Crystal record: Na3SeO4H (P-43m)

Na3SeO4H was modelled from Cs3SO4F (P-43m; itself a constructed crystal) by replacing F by H, then replacing S by Se, then replacing Cs by Na.

The geometry is from r2SCAN (our DFT code, 500 eV cutoff) under symmetry constraints. Single-point runs followed with the hybrid HSE06 (VASP). Values from PBEsol (our DFT code) and the machine-learned potential MACE-MPA-0 follow a separate relaxation.

Computing times, on virtual CPUs of a shared AMD EPYC server
Method | k-points | One run
r2SCAN (our DFT code) | 5×5×5 | 14 s on 1 CPU
PBEsol (our DFT code) | 5×5×5 | 11 s on 1 CPU
r2SCAN+D4 (our DFT code) | 5×5×5 | 17 s on 1 CPU
revM06 (VASP) | 3×3×3 | not given
HSE06 (VASP) | 3×3×3 | not given
HSE06+BSE (VASP) | 8×8×8 | not given
MACE-MPA-0 | n/a | under 1 s on 1 CPU
One run is the wall time to compute the 9-atom cell from scratch, at fixed geometry with those k-points, plus any analysis of its bands, orbitals and charges, which differs between methods. The time of a method with +BSE in its name includes its semilocal bands and screening, but not the run whose gap it borrows.

The crystal is cubic (P-43m). Its primitive cell in extended XYZ format, in Å:
9
Lattice="5.0388 0 0 0 5.0388 0 0 0 5.0388" pbc="T T T"
O 0.954 0.954 0.954
O 0.954 4.085 4.085
O 4.085 4.085 0.954
O 4.085 0.954 4.085
H 2.519 2.519 2.519
Se 0 0 0
Na 0 2.519 2.519
Na 2.519 0 2.519
Na 2.519 2.519 0

Na has 2 H at 2.52 and 4 O at 2.41 Å; Se has 4 O at 1.65 Å.

Property | Method and value
Band gap (eV) | r2SCAN gives 3.37, HSE06 gives 4.21, PBEsol gives 2.67
Formation energy (eV/atom) | r2SCAN gives −1.205, PBEsol gives −1.133, MACE-MPA-0 gives −1.207
Volume per atom (Å³) | r2SCAN gives 14.21, PBEsol gives 14.31, MACE-MPA-0 gives 14.88
Mean static permittivity | r2SCAN gives 6.7, PBEsol gives 7.6
Bulk modulus (GPa) | PBEsol gives 37, MACE-MPA-0 gives 36
Harmonic-mean electron mass (m_e) | r2SCAN gives 0.951, PBEsol gives 0.932

In r2SCAN the gap is direct; the valence edge is mainly H s. revM06 typically makes a semiconductor's gap 1.3 eV too wide. The hybrid revM06 in the program VASP disagrees on the band gap, giving 5.87 eV. Excitons were added by the Bethe-Salpeter equation (HSE06+BSE, in VASP), on r2SCAN bands moved rigidly to the gap of HSE06. In tests, such excitons' binding energies lay 10 to 90% above those of published calculations. The ions are held still. In a polar crystal their screening weakens the real binding, at times severalfold if it is well under 1 eV. The equation's k-mesh and limited bands can put its refractive index 5% off, or 10% near the absorption edge. HSE06's gap is often 1 to 3 eV too narrow in a wide-gap crystal, and about 1 eV in a thin film, which puts the excitons too low by as much, and an index up to 15% too high. In HSE06+BSE, the lowest direct exciton's binding energy is 0.97 eV, the lowest bright exciton's energy is 3.24 eV and the mean refractive index at 589 nm is 1.90. The binding energy counts from the smallest direct gap, and that exciton is bright.

At 0 K, r2SCAN finds no imaginary vibration at the zone centre.